Relaxed surfaces of HgIn15O24 (P2/c)

Miller indices refer to the conventional cell with roughly a = 10.2 Å, b = 10.2 Å, c = 10.2 Å, beta = 90.0°. A slab's termination, or an adsorbate's site, needn't be the most stable one. Unless it was free, the lattice is the bulk crystal's, which may come from another functional.

A (11-1) slab (4 Hg, 60 In and 96 O atoms, net moment 4 μB), relaxed in r2SCAN:
160
Lattice="14.4072 0 0 7.1697 12.5101 0 0 0 25.2722" pbc="T T F"
O 3.55 4.255 6.004
O 5.378 7.216 5.987
O 16.313 7.325 6.002
O 7.048 3.976 6.314
O 10.996 4.085 6.338
O 14.332 4.412 6.325
O 18.264 10.367 6.337
O 12.473 0.914 6.383
O 9.007 1.222 6.378
O 5.613 1.251 6.476
O 12.733 7.056 6.453
O 6.986 10.456 6.488
In 12.818 3.01 6.747
In 9.013 3.345 6.737
In 3.615 6.274 6.801
In 17.816 12.373 6.78
In 16.19 3.528 6.921
In 6.888 6.071 6.912
In 10.899 6.191 6.931
Hg 3.908 0.166 7.036
O 10.469 8.448 7.001
In 16.553 9.2 6.952
In 21.472 12.46 7.047
In 7.282 0.116 7.057
In 5.174 3.29 7.086
In 14.674 6.42 7.07
In 5.431 9.084 7.079
In 12.572 9.001 7.23
In 8.731 9.556 7.273
O 12.837 11.084 7.313
O 9.225 11.747 7.375
O 14.788 1.989 7.505
O 8.915 5.565 7.462
O 15.979 11.209 7.554
O 3.299 2.267 7.792
O 7.308 7.985 7.816
O 14.657 8.593 7.808
O 5.243 5.298 8.045
O 16.37 5.34 8.045
O 18.05 8.146 8.06
O 9.124 2.997 8.833
O 12.495 3.063 8.841
O 10.896 0.133 8.875
O 11.147 6.047 9.035
O 7.155 0.328 9.18
O 21.378 12.293 9.175
O 5.609 2.852 9.324
O 14.093 6.283 9.328
O 5.586 9.681 9.325
O 12.405 9.173 9.39
O 8.857 9.718 9.398
O 11.09 12.45 9.525
In 9.265 5.073 9.612
In 14.211 1.938 9.702
In 12.835 11.33 9.724
In 16.199 11.742 9.72
In 9.059 11.795 9.731
Hg 10.612 8.145 9.838
In 10.841 2.048 9.87
In 3.688 2.072 9.93
In 14.429 8.317 9.939
In 7.211 8.397 9.936
In 12.663 4.909 10.036
In 7.479 2.255 10.113
In 5.398 4.926 10.109
In 15.991 5.4 10.112
In 18.313 8.48 10.122
In 19.573 11.596 10.127
O 3.337 4.194 10.441
O 1.694 1.352 10.51
O 5.579 7.048 10.454
O 8.907 7.026 10.547
O 16.396 7.554 10.457
O 14.697 10.406 10.5
O 14.476 3.835 10.67
O 7.53 4.43 10.666
O 17.676 10.553 10.679
O 10.791 4 10.787
O 9.178 1.096 10.916
O 12.543 1.161 10.926
O 9.126 11.378 11.845
O 12.49 11.444 11.855
O 10.878 8.54 11.984
O 3.993 1.986 12.091
O 14.138 8.109 12.105
O 7.193 8.704 12.101
O 12.761 5.513 12.225
O 6.972 2.133 12.271
O 5.273 4.985 12.314
O 16.09 5.491 12.317
O 18.332 8.345 12.33
O 19.975 11.188 12.261
In 2.096 0.944 12.644
In 3.355 4.058 12.65
In 5.677 7.139 12.66
In 9.006 7.631 12.736
In 16.27 7.613 12.663
In 14.19 10.284 12.658
In 14.458 4.143 12.836
In 7.24 4.222 12.833
In 17.981 10.467 12.841
Hg 11.057 4.394 12.933
In 10.827 10.492 12.901
In 12.609 0.744 13.04
In 8.833 1.209 13.047
In 5.469 0.797 13.051
In 7.458 10.601 13.069
O 10.578 0.089 13.245
In 12.404 7.466 13.159
O 12.812 2.821 13.373
O 1.675 2.858 13.445
O 9.264 3.366 13.381
O 7.576 6.256 13.443
O 16.06 9.687 13.446
O 0.29 0.246 13.596
O 14.514 12.211 13.591
O 10.522 6.492 13.736
O 9.173 9.476 13.929
O 12.545 9.542 13.938
O 10.773 12.406 13.896
O 3.618 4.393 14.711
O 5.299 7.2 14.727
O 16.425 7.241 14.726
O 7.012 3.946 14.963
O 14.361 4.554 14.956
O 18.371 10.273 14.979
O 5.69 1.33 15.217
O 12.754 6.974 15.309
O 6.881 10.55 15.266
O 12.443 0.792 15.395
O 8.833 1.454 15.459
In 12.938 2.983 15.498
In 9.097 3.538 15.542
In 0.197 0.079 15.724
In 16.237 3.455 15.693
In 6.995 6.119 15.701
In 16.496 9.249 15.685
In 14.387 12.422 15.714
Hg 17.76 12.372 15.734
In 5.116 3.339 15.82
O 11.2 4.091 15.769
In 10.769 6.348 15.841
In 14.781 6.468 15.86
In 5.48 9.012 15.851
In 3.853 0.166 15.991
In 3.647 6.265 15.971
In 12.655 9.194 16.034
In 8.85 9.529 16.024
O 14.682 2.083 16.284
O 8.936 5.483 16.318
O 16.056 11.287 16.294
O 3.405 2.172 16.434
O 7.337 8.127 16.447
O 10.673 8.455 16.433
O 12.662 11.318 16.394
O 9.195 11.625 16.388
O 14.621 8.563 16.457
O 5.355 5.214 16.769
O 16.291 5.323 16.784
O 18.119 8.284 16.768

A (11-1) slab with H added as an adsorbate (1 H, 4 Hg, 60 In and 96 O atoms, net moment 3 μB), relaxed in r2SCAN with the first 46 atoms held:
161
Lattice="14.4072 0 0 7.1697 12.5101 0 0 0 25.2722" pbc="T T F"
O 3.55 4.255 6.004
O 5.378 7.216 5.987
O 16.313 7.325 6.002
O 7.048 3.976 6.314
O 10.996 4.085 6.338
O 14.332 4.412 6.325
O 18.264 10.367 6.337
O 12.473 0.914 6.383
O 9.007 1.222 6.378
O 5.613 1.251 6.476
O 12.733 7.056 6.453
O 6.986 10.456 6.488
In 12.818 3.01 6.747
In 9.013 3.345 6.737
In 3.615 6.274 6.801
In 17.816 12.373 6.78
In 16.19 3.528 6.921
In 6.888 6.071 6.912
In 10.899 6.191 6.931
Hg 3.908 0.166 7.036
O 10.469 8.448 7.001
In 16.553 9.2 6.952
In 21.472 12.46 7.047
In 7.282 0.116 7.057
In 5.174 3.29 7.086
In 14.674 6.42 7.07
In 5.431 9.084 7.079
In 12.572 9.001 7.23
In 8.731 9.556 7.273
O 12.837 11.084 7.313
O 9.225 11.747 7.375
O 14.788 1.989 7.505
O 8.915 5.565 7.462
O 15.979 11.209 7.554
O 3.299 2.267 7.792
O 7.308 7.985 7.816
O 14.657 8.593 7.808
O 5.243 5.298 8.045
O 16.37 5.34 8.045
O 18.05 8.146 8.06
O 9.124 2.997 8.833
O 12.495 3.063 8.841
O 10.896 0.133 8.875
O 11.147 6.047 9.035
O 7.155 0.328 9.18
O 21.378 12.293 9.175
O 5.6 2.857 9.316
O 14.083 6.276 9.332
O 5.586 9.678 9.333
O 12.404 9.181 9.393
O 8.856 9.719 9.4
O 11.093 12.449 9.537
In 9.274 5.071 9.628
In 14.209 1.941 9.704
In 12.839 11.334 9.733
In 16.205 11.718 9.696
In 9.059 11.794 9.735
Hg 10.614 8.143 9.841
In 3.683 2.074 9.934
In 10.854 2.064 9.853
In 14.42 8.313 9.942
In 7.214 8.395 9.94
In 7.471 2.262 10.075
In 5.4 4.922 10.113
In 12.646 4.911 10.075
In 15.981 5.397 10.113
In 18.314 8.471 10.121
In 19.573 11.598 10.129
O 3.335 4.195 10.445
O 1.694 1.35 10.512
O 5.589 7.038 10.453
O 16.387 7.554 10.45
O 14.696 10.411 10.505
O 8.906 7.026 10.551
O 14.474 3.83 10.68
O 7.541 4.414 10.69
O 17.68 10.554 10.689
O 9.189 1.077 10.85
O 10.771 3.994 10.812
O 12.537 1.164 10.936
O 9.132 11.381 11.851
O 12.518 11.465 11.884
O 10.879 8.54 11.993
O 3.989 1.989 12.1
O 14.134 8.12 12.111
O 7.19 8.699 12.114
O 6.968 2.107 12.228
O 12.779 5.515 12.231
O 5.28 4.965 12.321
O 16.093 5.495 12.323
O 18.329 8.319 12.311
O 19.977 11.199 12.266
In 2.093 0.952 12.648
In 3.352 4.062 12.656
In 5.679 7.122 12.656
In 9.009 7.621 12.742
In 16.266 7.616 12.657
In 14.188 10.292 12.674
In 14.446 4.158 12.846
In 17.998 10.447 12.844
In 8.837 1.14 12.897
In 7.244 4.184 12.856
In 10.829 10.491 12.91
Hg 11.034 4.318 13.008
In 12.609 0.748 13.052
In 5.467 0.809 13.074
In 7.461 10.605 13.075
In 12.399 7.445 13.152
O 10.573 0.09 13.305
O 12.819 2.814 13.414
O 7.582 6.233 13.442
O 16.049 9.702 13.43
O 1.67 2.869 13.456
O 0.292 0.256 13.601
O 9.229 3.16 13.566
O 10.518 6.478 13.744
O 14.558 12.256 13.669
O 9.174 9.476 13.935
O 12.546 9.551 13.944
O 10.767 12.408 13.908
O 3.624 4.391 14.722
O 5.292 7.183 14.728
O 16.438 7.262 14.729
O 18.376 10.146 14.907
O 6.999 3.969 14.983
O 14.355 4.576 14.971
O 5.688 1.335 15.214
O 12.753 6.991 15.325
O 6.892 10.575 15.265
O 12.481 0.805 15.437
In 12.941 3.004 15.534
In 0.216 0.104 15.732
In 16.239 3.469 15.699
In 9.054 3.606 15.656
In 6.978 6.139 15.708
In 16.5 9.299 15.651
In 5.12 3.342 15.849
O 11.175 4.082 15.847
In 10.766 6.378 15.845
In 5.485 9.021 15.816
Hg 17.884 12.348 15.84
In 14.358 12.425 15.802
In 14.787 6.498 15.858
In 3.842 0.18 16.001
In 3.643 6.265 15.964
In 12.651 9.202 16.034
In 8.845 9.546 16.026
O 14.699 2.108 16.305
O 16.105 11.376 16.293
O 8.923 5.56 16.36
O 7.324 8.147 16.441
O 10.669 8.479 16.444
O 14.634 8.606 16.435
O 12.646 11.325 16.432
O 9.197 11.639 16.409
O 8.412 1.749 16.49
O 3.41 2.184 16.458
O 5.347 5.226 16.79
O 16.289 5.345 16.787
O 18.118 8.29 16.792
H 8.917 1.476 17.265

A (11-1) slab with H added as an adsorbate (1 H, 4 Hg, 60 In and 96 O atoms, net moment 3 μB), relaxed in r2SCAN with the first 46 atoms held:
161
Lattice="14.4072 0 0 7.1697 12.5101 0 0 0 25.2722" pbc="T T F"
O 3.55 4.255 6.004
O 5.378 7.216 5.987
O 16.313 7.325 6.002
O 7.048 3.976 6.314
O 10.996 4.085 6.338
O 14.332 4.412 6.325
O 18.264 10.367 6.337
O 12.473 0.914 6.383
O 9.007 1.222 6.378
O 5.613 1.251 6.476
O 12.733 7.056 6.453
O 6.986 10.456 6.488
In 12.818 3.01 6.747
In 9.013 3.345 6.737
In 3.615 6.274 6.801
In 17.816 12.373 6.78
In 16.19 3.528 6.921
In 6.888 6.071 6.912
In 10.899 6.191 6.931
Hg 3.908 0.166 7.036
O 10.469 8.448 7.001
In 16.553 9.2 6.952
In 21.472 12.46 7.047
In 7.282 0.116 7.057
In 5.174 3.29 7.086
In 14.674 6.42 7.07
In 5.431 9.084 7.079
In 12.572 9.001 7.23
In 8.731 9.556 7.273
O 12.837 11.084 7.313
O 9.225 11.747 7.375
O 14.788 1.989 7.505
O 8.915 5.565 7.462
O 15.979 11.209 7.554
O 3.299 2.267 7.792
O 7.308 7.985 7.816
O 14.657 8.593 7.808
O 5.243 5.298 8.045
O 16.37 5.34 8.045
O 18.05 8.146 8.06
O 9.124 2.997 8.833
O 12.495 3.063 8.841
O 10.896 0.133 8.875
O 11.147 6.047 9.035
O 7.155 0.328 9.18
O 21.378 12.293 9.175
O 5.61 2.848 9.33
O 14.09 6.276 9.325
O 5.585 9.682 9.326
O 12.401 9.174 9.384
O 8.854 9.72 9.399
O 11.087 12.453 9.526
In 9.265 5.071 9.611
In 14.207 1.938 9.706
In 12.834 11.329 9.711
In 16.201 11.743 9.728
In 9.056 11.798 9.734
Hg 10.607 8.146 9.822
In 10.839 2.046 9.879
In 3.687 2.073 9.932
In 14.422 8.314 9.931
In 7.207 8.398 9.934
In 12.661 4.906 10.039
In 7.483 2.25 10.122
In 5.401 4.922 10.103
In 15.989 5.398 10.111
In 18.312 8.479 10.12
In 19.573 11.598 10.133
O 3.338 4.195 10.443
O 5.585 7.041 10.446
O 16.389 7.551 10.446
O 1.693 1.358 10.519
O 8.902 7.028 10.538
O 14.692 10.403 10.487
O 14.477 3.835 10.682
O 7.529 4.43 10.665
O 17.679 10.551 10.687
O 10.79 4.002 10.788
O 9.177 1.097 10.935
O 12.542 1.167 10.934
O 9.118 11.38 11.846
O 12.481 11.436 11.841
O 10.88 8.54 11.973
O 3.994 1.992 12.102
O 14.125 8.102 12.091
O 7.183 8.703 12.108
O 12.761 5.515 12.231
O 6.97 2.138 12.286
O 5.272 4.983 12.317
O 16.097 5.491 12.324
O 18.331 8.316 12.317
O 19.986 11.198 12.256
In 3.358 4.068 12.65
In 5.668 7.136 12.648
In 16.259 7.627 12.643
In 14.185 10.279 12.645
In 2.095 0.949 12.651
In 9.016 7.646 12.709
In 14.458 4.148 12.846
In 7.236 4.217 12.824
Hg 11.048 4.408 12.936
In 10.822 10.489 12.89
In 17.985 10.469 12.853
In 5.475 0.774 13.031
In 12.602 0.747 13.057
In 8.84 1.208 13.091
In 7.451 10.608 13.079
In 12.398 7.47 13.154
O 10.589 0.094 13.277
O 12.818 2.828 13.388
O 9.243 3.406 13.39
O 7.59 6.262 13.413
O 16.046 9.684 13.419
O 1.702 2.877 13.476
O 0.296 0.258 13.606
O 14.507 12.193 13.576
O 10.512 6.504 13.745
O 9.173 9.476 13.924
O 12.537 9.542 13.934
O 10.766 12.4 13.891
O 3.665 4.426 14.742
O 16.4 7.25 14.706
O 5.311 7.092 14.756
O 18.39 10.132 14.884
O 6.931 4.045 14.997
O 14.366 4.566 14.969
O 5.686 1.29 15.186
O 12.752 6.981 15.308
O 6.901 10.547 15.283
O 12.492 0.808 15.428
O 8.725 1.508 15.379
In 12.948 2.983 15.514
In 9.096 3.526 15.546
In 7.088 6.172 15.597
In 0.204 0.089 15.736
In 5.112 3.256 15.733
In 16.237 3.459 15.706
In 16.533 9.285 15.682
In 14.438 12.406 15.704
O 11.204 4.095 15.792
In 10.784 6.342 15.843
In 5.452 8.992 15.832
In 17.98 6.316 15.896
In 14.771 6.486 15.863
Hg 17.846 12.373 15.852
In 3.87 0.142 15.983
In 12.667 9.199 16.028
In 8.852 9.541 16.015
O 14.712 2.099 16.31
O 8.94 5.469 16.329
O 16.099 11.301 16.335
O 3.428 2.173 16.443
O 7.334 8.118 16.428
O 10.671 8.454 16.435
O 14.637 8.569 16.446
O 12.685 11.315 16.396
O 9.21 11.632 16.403
O 16.3 5.328 16.785
O 18.125 8.23 16.809
O 5.328 5.182 16.909
H 5.314 5.233 17.871

A (11-1) slab with H added as an adsorbate (1 H, 4 Hg, 60 In and 96 O atoms, net moment 3 μB), relaxed in r2SCAN with the first 46 atoms held:
161
Lattice="14.4072 0 0 7.1697 12.5101 0 0 0 25.2722" pbc="T T F"
O 3.55 4.255 6.004
O 5.378 7.216 5.987
O 16.313 7.325 6.002
O 7.048 3.976 6.314
O 10.996 4.085 6.338
O 14.332 4.412 6.325
O 18.264 10.367 6.337
O 12.473 0.914 6.383
O 9.007 1.222 6.378
O 5.613 1.251 6.476
O 12.733 7.056 6.453
O 6.986 10.456 6.488
In 12.818 3.01 6.747
In 9.013 3.345 6.737
In 3.615 6.274 6.801
In 17.816 12.373 6.78
In 16.19 3.528 6.921
In 6.888 6.071 6.912
In 10.899 6.191 6.931
Hg 3.908 0.166 7.036
O 10.469 8.448 7.001
In 16.553 9.2 6.952
In 21.472 12.46 7.047
In 7.282 0.116 7.057
In 5.174 3.29 7.086
In 14.674 6.42 7.07
In 5.431 9.084 7.079
In 12.572 9.001 7.23
In 8.731 9.556 7.273
O 12.837 11.084 7.313
O 9.225 11.747 7.375
O 14.788 1.989 7.505
O 8.915 5.565 7.462
O 15.979 11.209 7.554
O 3.299 2.267 7.792
O 7.308 7.985 7.816
O 14.657 8.593 7.808
O 5.243 5.298 8.045
O 16.37 5.34 8.045
O 18.05 8.146 8.06
O 9.124 2.997 8.833
O 12.495 3.063 8.841
O 10.896 0.133 8.875
O 11.147 6.047 9.035
O 7.155 0.328 9.18
O 21.378 12.293 9.175
O 5.61 2.85 9.33
O 14.09 6.281 9.327
O 5.582 9.684 9.326
O 12.407 9.176 9.388
O 8.856 9.721 9.395
O 11.09 12.452 9.526
In 9.262 5.073 9.612
In 14.208 1.938 9.702
In 12.837 11.33 9.723
In 16.202 11.744 9.729
In 9.059 11.796 9.724
Hg 10.607 8.147 9.82
In 10.839 2.047 9.878
In 3.691 2.072 9.929
In 14.427 8.318 9.936
In 7.21 8.4 9.93
In 12.662 4.908 10.035
In 7.482 2.249 10.124
In 5.4 4.923 10.106
In 15.988 5.403 10.108
In 18.31 8.482 10.12
In 19.573 11.599 10.136
O 3.335 4.197 10.441
O 5.585 7.042 10.444
O 1.696 1.355 10.506
O 8.9 7.026 10.537
O 16.39 7.55 10.453
O 14.698 10.405 10.502
O 14.479 3.837 10.673
O 7.525 4.429 10.664
O 17.678 10.555 10.695
O 10.794 4.004 10.786
O 9.181 1.094 10.933
O 12.545 1.173 10.94
O 9.121 11.377 11.839
O 12.488 11.445 11.853
O 10.868 8.548 11.969
O 3.991 1.993 12.101
O 14.136 8.1 12.105
O 7.191 8.714 12.093
O 12.77 5.511 12.237
O 6.974 2.132 12.278
O 5.261 4.984 12.327
O 16.09 5.492 12.326
O 18.326 8.319 12.313
O 19.988 11.199 12.258
In 2.1 0.929 12.627
In 3.356 4.066 12.641
In 5.688 7.145 12.636
In 9.002 7.639 12.72
In 16.276 7.615 12.661
In 14.192 10.28 12.659
In 7.243 4.222 12.826
In 14.454 4.157 12.832
Hg 11.055 4.399 12.934
In 10.825 10.494 12.891
In 17.99 10.463 12.86
In 12.608 0.749 13.06
In 5.478 0.794 13.055
In 8.844 1.206 13.088
In 12.381 7.476 13.128
In 7.455 10.606 13.075
O 10.594 0.09 13.273
O 12.852 2.835 13.411
O 1.674 2.852 13.427
O 9.265 3.389 13.375
O 7.58 6.26 13.424
O 16.048 9.653 13.456
O 0.302 0.256 13.608
O 14.508 12.195 13.592
O 10.51 6.507 13.731
O 9.175 9.481 13.926
O 12.538 9.543 13.932
O 10.77 12.407 13.894
O 3.548 4.413 14.75
O 5.328 7.191 14.706
O 16.446 7.177 14.749
O 18.393 10.156 14.9
O 6.98 3.985 14.951
O 14.462 4.57 15.014
O 5.675 1.327 15.222
O 12.728 6.978 15.278
O 6.902 10.554 15.277
O 12.49 0.809 15.429
O 8.757 1.495 15.384
In 12.942 2.981 15.526
In 9.082 3.53 15.533
In 16.246 3.342 15.597
In 0.2 0.077 15.735
In 7.005 6.119 15.691
In 16.55 9.282 15.697
In 14.435 12.433 15.718
In 5.119 3.34 15.814
O 11.214 4.105 15.775
In 10.749 6.355 15.829
In 14.731 6.532 15.774
In 5.468 9.016 15.844
Hg 17.832 12.377 15.845
In 3.724 6.313 15.894
In 3.876 0.155 15.985
In 12.652 9.215 16.022
In 8.845 9.535 16.018
O 14.7 2.094 16.321
O 8.933 5.468 16.323
O 16.085 11.295 16.342
O 3.407 2.174 16.449
O 7.335 8.123 16.437
O 10.676 8.46 16.436
O 14.631 8.556 16.436
O 12.688 11.321 16.398
O 9.212 11.635 16.401
O 5.333 5.213 16.776
O 18.119 8.238 16.81
O 16.281 5.351 16.915
H 16.353 5.328 17.876

A (11-1) slab with H added as an adsorbate (1 H, 4 Hg, 60 In and 96 O atoms, net moment 3 μB), relaxed in r2SCAN with the first 46 atoms held:
161
Lattice="14.4072 0 0 7.1697 12.5101 0 0 0 25.2722" pbc="T T F"
O 3.55 4.255 6.004
O 5.378 7.216 5.987
O 16.313 7.325 6.002
O 7.048 3.976 6.314
O 10.996 4.085 6.338
O 14.332 4.412 6.325
O 18.264 10.367 6.337
O 12.473 0.914 6.383
O 9.007 1.222 6.378
O 5.613 1.251 6.476
O 12.733 7.056 6.453
O 6.986 10.456 6.488
In 12.818 3.01 6.747
In 9.013 3.345 6.737
In 3.615 6.274 6.801
In 17.816 12.373 6.78
In 16.19 3.528 6.921
In 6.888 6.071 6.912
In 10.899 6.191 6.931
Hg 3.908 0.166 7.036
O 10.469 8.448 7.001
In 16.553 9.2 6.952
In 21.472 12.46 7.047
In 7.282 0.116 7.057
In 5.174 3.29 7.086
In 14.674 6.42 7.07
In 5.431 9.084 7.079
In 12.572 9.001 7.23
In 8.731 9.556 7.273
O 12.837 11.084 7.313
O 9.225 11.747 7.375
O 14.788 1.989 7.505
O 8.915 5.565 7.462
O 15.979 11.209 7.554
O 3.299 2.267 7.792
O 7.308 7.985 7.816
O 14.657 8.593 7.808
O 5.243 5.298 8.045
O 16.37 5.34 8.045
O 18.05 8.146 8.06
O 9.124 2.997 8.833
O 12.495 3.063 8.841
O 10.896 0.133 8.875
O 11.147 6.047 9.035
O 7.155 0.328 9.18
O 21.378 12.293 9.175
O 5.613 2.851 9.327
O 14.092 6.28 9.326
O 5.586 9.684 9.325
O 12.402 9.171 9.388
O 8.856 9.718 9.398
O 11.089 12.451 9.516
In 9.264 5.072 9.612
In 14.209 1.938 9.704
In 12.834 11.33 9.711
In 16.202 11.744 9.729
In 9.059 11.798 9.723
Hg 10.609 8.143 9.835
In 10.839 2.045 9.878
In 3.692 2.07 9.925
In 14.427 8.314 9.935
In 7.21 8.399 9.935
In 12.663 4.908 10.035
In 7.483 2.25 10.128
In 5.402 4.925 10.105
In 15.99 5.403 10.112
In 18.313 8.483 10.117
In 19.572 11.598 10.133
O 3.334 4.195 10.436
O 5.585 7.047 10.446
O 1.696 1.355 10.504
O 8.905 7.026 10.548
O 16.393 7.552 10.451
O 14.692 10.403 10.487
O 14.479 3.838 10.674
O 7.53 4.432 10.667
O 17.679 10.554 10.69
O 10.793 4.001 10.784
O 9.184 1.092 10.938
O 12.542 1.163 10.935
O 9.13 11.383 11.835
O 12.48 11.447 11.84
O 10.875 8.539 11.978
O 3.996 1.983 12.085
O 14.139 8.102 12.104
O 7.186 8.709 12.105
O 12.761 5.513 12.226
O 6.976 2.134 12.279
O 5.267 4.989 12.311
O 16.095 5.5 12.332
O 18.331 8.327 12.311
O 19.984 11.191 12.263
In 2.101 0.948 12.636
In 3.355 4.048 12.631
In 14.171 10.289 12.634
In 5.671 7.135 12.651
In 9.001 7.634 12.733
In 16.278 7.617 12.655
In 14.455 4.143 12.837
In 7.237 4.225 12.83
Hg 11.056 4.405 12.927
In 10.828 10.494 12.89
In 18.001 10.46 12.859
In 12.601 0.745 13.058
In 5.476 0.795 13.053
In 8.844 1.204 13.094
In 7.471 10.619 13.053
In 12.401 7.466 13.153
O 10.591 0.069 13.287
O 12.813 2.825 13.387
O 1.676 2.862 13.441
O 9.266 3.399 13.366
O 7.557 6.275 13.448
O 16.039 9.693 13.406
O 0.297 0.264 13.589
O 14.501 12.193 13.588
O 10.519 6.502 13.74
O 9.18 9.479 13.921
O 12.539 9.541 13.929
O 10.77 12.405 13.892
O 3.628 4.357 14.695
O 5.259 7.177 14.744
O 16.487 7.291 14.758
O 18.347 10.055 14.932
O 6.988 3.981 14.953
O 14.376 4.571 14.955
O 5.678 1.324 15.212
O 6.914 10.578 15.24
O 12.762 6.985 15.31
O 12.496 0.803 15.427
O 8.752 1.501 15.368
In 12.945 2.992 15.509
In 9.084 3.537 15.529
In 16.429 9.346 15.584
In 0.222 0.109 15.72
In 16.244 3.445 15.691
In 6.991 6.105 15.703
In 5.533 9.028 15.745
In 14.427 12.449 15.714
In 5.13 3.319 15.825
O 11.203 4.101 15.774
In 10.774 6.342 15.839
In 14.797 6.485 15.843
In 3.653 6.192 15.892
Hg 17.843 12.396 15.866
In 3.873 0.168 15.986
In 12.656 9.206 16.023
In 8.867 9.543 16.01
O 14.703 2.111 16.304
O 8.934 5.481 16.32
O 16.087 11.319 16.342
O 7.332 8.135 16.419
O 10.675 8.455 16.434
O 14.638 8.574 16.439
O 12.685 11.32 16.389
O 9.209 11.634 16.396
O 3.412 2.173 16.453
O 5.339 5.209 16.783
O 16.309 5.339 16.774
O 18.183 8.227 16.938
H 18.158 8.16 17.899

A (11-1) slab (4 Hg, 60 In and 96 O atoms, net moment 4 μB), relaxed in r2SCAN with the first 46 atoms held:
160
Lattice="14.4072 0 0 7.1697 12.5101 0 0 0 25.2722" pbc="T T F"
O 3.55 4.255 6.004
O 5.378 7.216 5.987
O 16.313 7.325 6.002
O 7.048 3.976 6.314
O 10.996 4.085 6.338
O 14.332 4.412 6.325
O 18.264 10.367 6.337
O 12.473 0.914 6.383
O 9.007 1.222 6.378
O 5.613 1.251 6.476
O 12.733 7.056 6.453
O 6.986 10.456 6.488
In 12.818 3.01 6.747
In 9.013 3.345 6.737
In 3.615 6.274 6.801
In 17.816 12.373 6.78
In 16.19 3.528 6.921
In 6.888 6.071 6.912
In 10.899 6.191 6.931
Hg 3.908 0.166 7.036
O 10.469 8.448 7.001
In 16.553 9.2 6.952
In 21.472 12.46 7.047
In 7.282 0.116 7.057
In 5.174 3.29 7.086
In 14.674 6.42 7.07
In 5.431 9.084 7.079
In 12.572 9.001 7.23
In 8.731 9.556 7.273
O 12.837 11.084 7.313
O 9.225 11.747 7.375
O 14.788 1.989 7.505
O 8.915 5.565 7.462
O 15.979 11.209 7.554
O 3.299 2.267 7.792
O 7.308 7.985 7.816
O 14.657 8.593 7.808
O 5.243 5.298 8.045
O 16.37 5.34 8.045
O 18.05 8.146 8.06
O 9.124 2.997 8.833
O 12.495 3.063 8.841
O 10.896 0.133 8.875
O 11.147 6.047 9.035
O 7.155 0.328 9.18
O 21.378 12.293 9.175
O 5.613 2.851 9.326
O 14.091 6.282 9.326
O 5.585 9.685 9.326
O 12.402 9.173 9.388
O 8.856 9.721 9.397
O 11.089 12.453 9.517
In 9.265 5.074 9.612
In 14.209 1.938 9.705
In 12.833 11.332 9.714
In 16.2 11.745 9.727
In 9.06 11.8 9.725
Hg 10.611 8.145 9.836
In 10.84 2.046 9.878
In 3.692 2.073 9.927
In 14.425 8.317 9.935
In 7.211 8.401 9.935
In 12.663 4.909 10.036
In 7.483 2.251 10.127
In 5.403 4.925 10.106
In 15.989 5.403 10.111
In 18.312 8.481 10.117
In 19.572 11.597 10.134
O 3.335 4.197 10.435
O 5.584 7.05 10.446
O 1.696 1.356 10.506
O 8.907 7.029 10.546
O 16.391 7.556 10.451
O 14.693 10.407 10.491
O 14.476 3.836 10.673
O 7.531 4.433 10.664
O 17.677 10.553 10.688
O 10.793 4.001 10.784
O 9.187 1.091 10.94
O 12.541 1.157 10.937
O 9.129 11.385 11.836
O 12.481 11.452 11.842
O 10.878 8.544 11.978
O 3.995 1.99 12.087
O 14.137 8.113 12.104
O 7.193 8.713 12.101
O 12.763 5.515 12.226
O 6.978 2.137 12.276
O 5.27 4.991 12.309
O 16.09 5.499 12.322
O 18.327 8.331 12.316
O 19.975 11.182 12.273
In 2.099 0.952 12.639
In 3.355 4.057 12.635
In 5.679 7.139 12.647
In 14.173 10.295 12.641
In 9.007 7.636 12.733
In 16.267 7.618 12.653
In 14.456 4.144 12.836
In 7.24 4.226 12.829
Hg 11.057 4.406 12.928
In 17.99 10.45 12.85
In 10.829 10.5 12.893
In 12.6 0.741 13.06
In 5.474 0.804 13.053
In 8.843 1.204 13.093
In 7.472 10.617 13.057
In 12.402 7.47 13.156
O 10.588 0.052 13.294
O 12.811 2.821 13.385
O 1.677 2.866 13.443
O 9.27 3.394 13.366
O 7.57 6.269 13.438
O 16.043 9.703 13.424
O 0.294 0.262 13.59
O 14.497 12.202 13.589
O 10.521 6.504 13.74
O 9.181 9.484 13.923
O 12.539 9.547 13.932
O 10.769 12.412 13.891
O 3.62 4.394 14.694
O 5.295 7.199 14.731
O 16.439 7.287 14.737
O 6.991 3.984 14.955
O 14.371 4.572 14.956
O 18.355 10.071 14.968
O 5.675 1.344 15.21
O 6.915 10.582 15.248
O 12.756 6.985 15.306
O 12.487 0.802 15.427
O 8.758 1.502 15.37
In 12.945 2.995 15.507
In 9.086 3.539 15.531
In 16.403 9.338 15.623
In 0.222 0.115 15.724
In 16.244 3.469 15.693
In 7 6.111 15.696
In 14.417 12.462 15.716
In 5.12 3.348 15.82
O 11.203 4.101 15.774
In 10.774 6.347 15.841
In 5.569 9.029 15.783
In 3.647 6.252 15.893
In 14.781 6.488 15.851
Hg 17.828 12.405 15.861
In 3.871 0.188 15.985
In 12.646 9.218 16.03
In 8.882 9.554 16.016
O 14.703 2.117 16.298
O 8.938 5.481 16.318
O 16.077 11.329 16.329
O 3.409 2.194 16.445
O 7.368 8.131 16.427
O 10.678 8.461 16.439
O 12.676 11.336 16.385
O 9.211 11.647 16.394
O 14.61 8.575 16.457
O 5.332 5.244 16.767
O 16.309 5.361 16.771
O 18.134 8.361 16.765
